Relaxed point defects in BiSb3Te3 (R-3m)

Each is one defect in a periodic cell, named by the atoms that it adds and removes. Nearby atoms may have rearranged, and its site needn't be the most stable one. Unless it was free, the lattice is the bulk crystal's, which may come from another functional.

One Te vacancy (Bi14Sb42Te41), relaxed in r2SCAN+rVV10:
97
Lattice="10.8457 3.7571 0 2.1691 11.2712 0 2.1691 1.2524 28.2738" pbc="T T T"
Te 2.172 1.254 1.47
Te 4.33 5.009 1.47
Te 8.675 4.976 1.46
Te 2.143 8.776 1.47
Te 6.504 8.765 1.454
Te 10.843 8.758 1.47
Te 8.698 12.533 1.468
Bi 2.168 3.753 3.22
Bi 6.51 3.752 3.214
Bi 4.337 7.512 3.2
Bi 8.671 7.505 3.198
Bi 6.509 11.265 3.203
Bi 10.844 11.266 3.217
Bi 13.014 15.022 3.215
Te 4.336 2.496 5.292
Te 2.174 6.26 5.292
Te 6.498 6.263 5.285
Te 10.84 6.262 5.291
Te 4.346 10.019 5.286
Te 8.673 10.001 5.285
Te 10.845 13.772 5.288
Sb 2.17 1.248 7.232
Sb 4.334 5.006 7.235
Sb 8.678 5.005 7.237
Sb 6.507 8.762 7.232
Sb 10.845 8.758 7.233
Sb 8.673 12.521 7.239
Sb 13.012 12.516 7.243
Te 2.17 3.748 8.911
Te 6.508 3.748 8.909
Te 4.339 7.508 8.914
Te 8.678 7.508 8.91
Te 6.509 11.264 8.91
Te 10.847 11.264 8.911
Te 13.013 15.023 8.911
Sb 4.339 2.504 11.474
Sb 2.169 6.261 11.474
Sb 6.507 6.261 11.475
Sb 10.844 6.26 11.475
Sb 4.337 10.021 11.474
Sb 8.676 10.019 11.473
Sb 10.848 13.775 11.476
Sb 2.171 1.251 12.982
Sb 4.34 5.006 12.98
Sb 8.677 5.005 12.983
Sb 6.508 8.765 12.98
Sb 10.846 8.762 12.981
Sb 8.68 12.519 12.981
Sb 13.018 12.52 12.981
Sb 2.165 3.762 15.31
Sb 6.508 3.76 15.312
Sb 4.339 7.521 15.311
Sb 8.68 7.515 15.306
Sb 6.502 11.276 15.309
Sb 10.846 11.28 15.308
Sb 13.014 15.033 15.323
Sb 4.338 2.51 16.816
Sb 6.508 6.263 16.815
Sb 10.847 6.267 16.826
Sb 4.342 10.019 16.826
Sb 8.678 10.02 16.805
Sb 13.017 10.02 16.814
Sb 10.844 13.777 16.828
Te 2.171 1.274 19.372
Te 4.337 5.016 19.372
Te 8.663 5.01 19.371
Te 6.521 8.768 19.364
Te 10.844 8.789 19.362
Te 8.665 12.523 19.361
Te 13.026 12.522 19.375
Sb 8.677 7.518 21.035
Sb 6.51 11.278 21.037
Sb 10.849 11.276 21.036
Sb 13.016 15.033 21.001
Sb 6.47 3.73 21.072
Sb 4.387 7.502 21.074
Sb 13.009 7.565 21.072
Te 4.273 2.49 23.031
Te 6.558 6.219 23.034
Te 10.852 6.295 22.966
Te 4.362 10.007 22.965
Te 8.678 10.023 22.982
Te 13.035 10.089 23.035
Te 10.818 13.77 22.966
Bi 13.014 12.71 25.047
Bi 2.002 1.158 25.057
Bi 8.841 4.924 25.051
Bi 4.34 5.012 25.079
Bi 6.516 8.757 25.073
Bi 10.854 8.786 25.073
Bi 8.659 12.528 25.074
Te 6.58 3.775 26.772
Te 12.997 7.45 26.771
Te 8.708 7.455 26.773
Te 4.292 7.567 26.77
Te 6.439 11.278 26.774
Te 10.886 11.33 26.771

One Sb vacancy (Bi14Sb41Te42), relaxed in r2SCAN+rVV10:
97
Lattice="10.8457 3.7571 0 2.1691 11.2712 0 2.1691 1.2524 28.2738" pbc="T T T"
Te 2.168 1.248 1.449
Te 4.338 5.01 1.449
Te 2.167 8.765 1.45
Te 10.84 8.768 1.45
Te 8.674 5.01 1.451
Te 6.506 8.765 1.451
Te 8.674 12.522 1.45
Bi 2.17 3.754 3.191
Bi 6.507 3.752 3.193
Bi 4.336 7.512 3.196
Bi 8.677 7.511 3.195
Bi 6.509 11.269 3.194
Bi 10.848 11.271 3.193
Bi 13.011 15.026 3.192
Te 4.337 2.503 5.302
Te 2.169 6.257 5.302
Te 6.507 6.26 5.304
Te 10.85 6.262 5.3
Te 4.34 10.012 5.302
Te 8.676 10.016 5.304
Te 10.844 13.775 5.301
Sb 2.168 1.25 7.239
Sb 4.339 5.007 7.241
Sb 8.677 5.006 7.238
Sb 6.506 8.763 7.237
Sb 10.845 8.763 7.239
Sb 8.677 12.52 7.24
Sb 13.015 12.522 7.238
Te 2.171 3.748 8.925
Te 6.513 3.754 8.926
Te 4.338 7.511 8.924
Te 8.68 7.508 8.923
Te 6.51 11.268 8.923
Te 10.847 11.266 8.924
Te 13.017 15.023 8.922
Sb 4.342 2.502 11.529
Sb 2.166 6.26 11.529
Sb 6.509 6.265 11.527
Sb 10.841 6.256 11.534
Sb 4.338 10.024 11.537
Sb 8.678 10.02 11.531
Sb 10.855 13.772 11.535
Sb 4.341 5.007 13.029
Sb 8.672 4.999 13.05
Sb 6.507 8.768 13.035
Sb 10.847 8.755 13.037
Sb 8.687 12.523 13.037
Sb 2.172 1.259 13.053
Sb 13.029 12.514 13.054
Sb 8.669 7.508 15.431
Sb 6.5 11.284 15.43
Sb 10.854 11.274 15.432
Sb 13.011 15.034 15.417
Sb 6.477 3.748 15.457
Sb 2.172 3.792 15.455
Sb 4.36 7.5 15.458
Sb 10.854 6.271 16.912
Sb 4.34 10.012 16.913
Sb 8.677 10.018 16.92
Sb 10.836 13.779 16.914
Sb 4.288 2.492 16.995
Sb 6.544 6.226 16.997
Sb 13.028 10.071 16.999
Te 4.334 5.014 19.345
Te 10.841 8.738 19.347
Te 6.476 8.789 19.345
Te 8.704 12.544 19.345
Te 2.133 1.228 19.384
Te 8.713 4.999 19.385
Te 13.007 12.57 19.383
Sb 2.159 3.665 20.994
Sb 6.592 3.799 20.992
Sb 8.69 7.427 21.012
Sb 4.262 7.57 20.994
Sb 6.42 11.306 21.012
Sb 10.916 11.331 21.011
Te 4.316 2.508 22.947
Te 6.513 6.245 22.947
Te 10.835 6.231 22.928
Te 4.316 10.042 22.928
Te 13.026 10.036 22.946
Te 10.873 13.785 22.93
Te 8.675 10.021 22.96
Bi 10.802 8.674 24.913
Bi 6.446 8.851 24.914
Bi 8.777 12.536 24.918
Bi 2.19 1.243 25.032
Bi 8.674 5.036 25.033
Bi 12.992 12.512 25.033
Bi 4.337 5.012 25.057
Te 8.674 7.527 26.732
Te 6.518 11.269 26.734
Te 10.837 11.261 26.735
Te 6.517 3.755 26.758
Te 4.335 7.525 26.757
Te 13.007 7.507 26.755
Te 13.015 15.028 26.774
